Relaxed surfaces of TaNb2O6 (P42/mnm)

Miller indices refer to the conventional cell with roughly a = 5.0 Å, c = 8.9 Å. A slab's termination, or an adsorbate's site, needn't be the most stable one. Unless it was free, the lattice is the bulk crystal's, which may come from another functional.

A (110) slab (24 Nb, 72 O and 12 Ta atoms), relaxed in r2SCAN:
108
Lattice="6.9617 0 0 0 17.6464 0 0 0 24.9279" pbc="T T F"
O 0.003 17.644 7.342
O 0.003 2.87 7.488
O 0.003 14.771 7.488
O 0.003 5.868 7.706
O 0.003 11.774 7.706
O 0.003 8.821 7.793
O 2.148 1.454 8.712
O 4.819 1.454 8.712
Ta 0.003 4.189 8.732
Ta 0.003 13.452 8.732
O 2.148 16.187 8.712
O 4.819 16.187 8.712
Nb 0.003 1.257 8.826
O 1.979 4.396 8.774
O 4.988 4.396 8.774
O 2.141 7.395 8.814
O 4.826 7.395 8.814
O 2.141 10.246 8.814
O 4.826 10.246 8.814
O 1.979 13.245 8.774
O 4.988 13.245 8.774
Nb 0.003 16.384 8.826
Nb 0.003 7.281 8.909
Nb 0.003 10.361 8.909
Nb 3.483 5.701 8.977
Nb 3.483 11.94 8.977
Ta 3.483 17.644 8.994
Nb 3.483 3.049 9.161
Ta 3.483 8.821 9.155
Nb 3.483 14.592 9.161
O 0.003 2.99 10.308
O 0.003 14.652 10.308
O 0.003 5.898 10.374
O 0.003 8.821 10.411
O 0.003 11.743 10.374
O 0.003 17.644 10.456
O 3.483 17.644 10.822
O 3.483 5.878 10.871
O 3.483 11.764 10.871
O 3.483 2.949 11.031
O 3.483 8.821 10.989
O 3.483 14.692 11.031
Nb 3.483 1.292 12.432
O 1.388 1.451 12.432
O 5.579 1.451 12.432
Nb 0.003 3.079 12.432
O 1.55 4.359 12.432
O 5.417 4.359 12.432
Ta 3.483 4.592 12.432
Nb 0.003 5.729 12.432
Nb 3.483 7.226 12.432
O 1.42 7.4 12.432
O 5.547 7.4 12.432
Ta 0.003 8.821 12.432
O 1.42 10.241 12.432
O 5.547 10.241 12.432
Nb 3.483 10.416 12.432
Nb 0.003 11.912 12.432
Ta 3.483 13.049 12.432
O 1.55 13.282 12.432
O 5.417 13.282 12.432
Nb 0.003 14.563 12.432
O 1.388 16.19 12.432
O 5.579 16.19 12.432
Nb 3.483 16.349 12.432
Ta 0.003 17.644 12.432
O 3.483 2.949 13.832
O 3.483 14.692 13.832
O 3.483 8.821 13.874
O 3.483 5.878 13.993
O 3.483 11.764 13.993
O 3.483 17.644 14.041
O 0.003 17.644 14.408
O 0.003 5.898 14.489
O 0.003 8.821 14.452
O 0.003 11.743 14.489
O 0.003 2.99 14.555
O 0.003 14.652 14.555
Nb 3.483 3.049 15.702
Ta 3.483 8.821 15.708
Nb 3.483 14.592 15.702
Nb 3.483 5.701 15.887
Nb 3.483 11.94 15.887
Ta 3.483 17.644 15.869
Nb 0.003 1.257 16.037
Nb 0.003 7.281 15.954
O 2.141 7.395 16.049
O 4.826 7.395 16.049
O 2.141 10.246 16.049
O 4.826 10.246 16.049
Nb 0.003 10.361 15.954
Nb 0.003 16.384 16.037
Ta 0.003 4.189 16.131
O 1.979 4.396 16.089
O 4.988 4.396 16.089
O 1.979 13.245 16.089
O 4.988 13.245 16.089
Ta 0.003 13.452 16.131
O 2.148 1.454 16.152
O 4.819 1.454 16.152
O 2.148 16.187 16.152
O 4.819 16.187 16.152
O 0.003 8.821 17.07
O 0.003 5.868 17.157
O 0.003 11.774 17.157
O 0.003 2.87 17.376
O 0.003 14.771 17.376
O 0.003 17.644 17.521
